Relaxed structures: Ca(001) on Ti-ended Ti2AlC(0001) (211 MAX structure)

The metal film is strained to fit the substrate, and the learned potential PET-MAD placed it. DFT then relaxed the substrate's upper half and the film's two nearest planes, with the rest of the film rigid.

The substrate's slab alone (26 Al, 26 C and 52 Ti atoms), relaxed in r2SCAN+rVV10:
104
Lattice="-4.5741 2.6409 0 -7.6235 -18.4861 0 0 0 33.945" pbc="T T F"
Al -7.624 -16.726 5.5
Al -9.149 -14.085 5.5
Al -6.099 -14.085 5.5
Al -7.624 -11.444 5.5
Al -9.149 -8.803 5.5
Al -6.099 -8.803 5.5
Al -7.624 -6.162 5.5
Al -4.574 -6.162 5.5
Al -6.099 -3.521 5.5
Al -3.05 -3.521 5.5
Al -4.574 -0.88 5.5
Al -1.525 -0.88 5.5
Al -3.05 1.76 5.5
Ti -10.674 -14.965 7.73
Ti -7.624 -14.965 7.73
Ti -9.149 -12.324 7.73
Ti -6.099 -12.324 7.73
Ti -7.624 -9.683 7.73
Ti -4.575 -9.683 7.73
Ti -6.099 -7.042 7.73
Ti -3.05 -7.043 7.73
Ti -4.575 -4.402 7.73
Ti -6.099 -1.761 7.73
Ti -3.05 -1.761 7.73
Ti -4.575 0.88 7.73
Ti -1.525 0.88 7.73
C -9.149 -15.845 8.892
C -10.673 -13.205 8.892
C -7.624 -13.205 8.892
C -9.149 -10.564 8.892
C -6.099 -10.564 8.892
C -7.624 -7.923 8.892
C -4.574 -7.923 8.892
C -6.099 -5.282 8.892
C -3.05 -5.282 8.892
C -4.574 -2.641 8.892
C -1.525 -2.641 8.892
C -3.05 0 8.892
C 0 0 8.892
Ti -7.623 -16.726 10.03
Ti -9.148 -14.085 10.03
Ti -6.099 -14.085 10.03
Ti -7.623 -11.444 10.03
Ti -9.148 -8.803 10.03
Ti -6.099 -8.803 10.03
Ti -7.623 -6.162 10.03
Ti -4.574 -6.162 10.03
Ti -6.099 -3.521 10.03
Ti -3.049 -3.521 10.03
Ti -4.574 -0.88 10.03
Ti -1.525 -0.88 10.03
Ti -3.049 1.761 10.03
Al -10.673 -14.965 12.305
Al -7.623 -14.965 12.305
Al -9.148 -12.324 12.305
Al -6.099 -12.324 12.305
Al -7.623 -9.683 12.305
Al -4.574 -9.683 12.305
Al -6.099 -7.042 12.305
Al -3.049 -7.042 12.305
Al -4.574 -4.401 12.305
Al -6.099 -1.761 12.305
Al -3.049 -1.761 12.305
Al -4.574 0.88 12.305
Al -1.525 0.88 12.305
Ti -7.624 -16.725 14.572
Ti -9.149 -14.084 14.572
Ti -6.099 -14.084 14.572
Ti -7.624 -11.443 14.572
Ti -9.149 -8.802 14.572
Ti -6.099 -8.802 14.572
Ti -7.624 -6.161 14.572
Ti -4.575 -6.161 14.572
Ti -6.099 -3.52 14.572
Ti -3.05 -3.52 14.572
Ti -4.575 -0.88 14.572
Ti -1.525 -0.88 14.572
Ti -3.05 1.761 14.572
C -9.149 -15.845 15.747
C -10.674 -13.204 15.747
C -7.624 -13.204 15.747
C -9.149 -10.563 15.747
C -6.099 -10.563 15.747
C -7.624 -7.922 15.747
C -4.575 -7.922 15.747
C -6.099 -5.281 15.747
C -3.05 -5.281 15.747
C -4.575 -2.641 15.747
C -1.525 -2.641 15.747
C -3.05 0 15.747
C -0.001 0 15.747
Ti -10.673 -14.965 16.864
Ti -7.624 -14.965 16.864
Ti -9.149 -12.324 16.864
Ti -6.099 -12.324 16.864
Ti -7.624 -9.683 16.864
Ti -4.575 -9.683 16.864
Ti -6.099 -7.042 16.864
Ti -3.05 -7.042 16.864
Ti -4.575 -4.401 16.864
Ti -6.099 -1.761 16.864
Ti -3.05 -1.761 16.864
Ti -4.575 0.88 16.864
Ti -1.525 0.88 16.864

The strained film alone (28 Ca atoms), relaxed in r2SCAN+rVV10:
28
Lattice="-4.5741 2.6409 0 -7.6235 -18.4861 0 0 0 33.945" pbc="T T F"
Ca -9.753 -14.341 19.033
Ca -6.05 -13.209 19.033
Ca -6.921 -9.436 19.033
Ca -7.792 -5.664 19.033
Ca -4.09 -4.532 19.033
Ca -4.961 -0.759 19.033
Ca -1.258 0.373 19.033
Ca -7.466 -15.658 21.8
Ca -8.338 -11.885 21.8
Ca -4.635 -10.753 21.8
Ca -5.506 -6.98 21.8
Ca -6.377 -3.208 21.8
Ca -2.674 -2.076 21.8
Ca -3.546 1.697 21.8
Ca -9.752 -14.336 24.657
Ca -6.049 -13.204 24.657
Ca -6.92 -9.431 24.657
Ca -7.792 -5.659 24.657
Ca -4.089 -4.527 24.657
Ca -4.96 -0.754 24.657
Ca -1.257 0.378 24.657
Ca -7.465 -15.656 27.431
Ca -8.336 -11.883 27.431
Ca -4.633 -10.752 27.431
Ca -5.505 -6.979 27.431
Ca -6.376 -3.206 27.431
Ca -2.673 -2.075 27.431
Ca -3.544 1.698 27.431
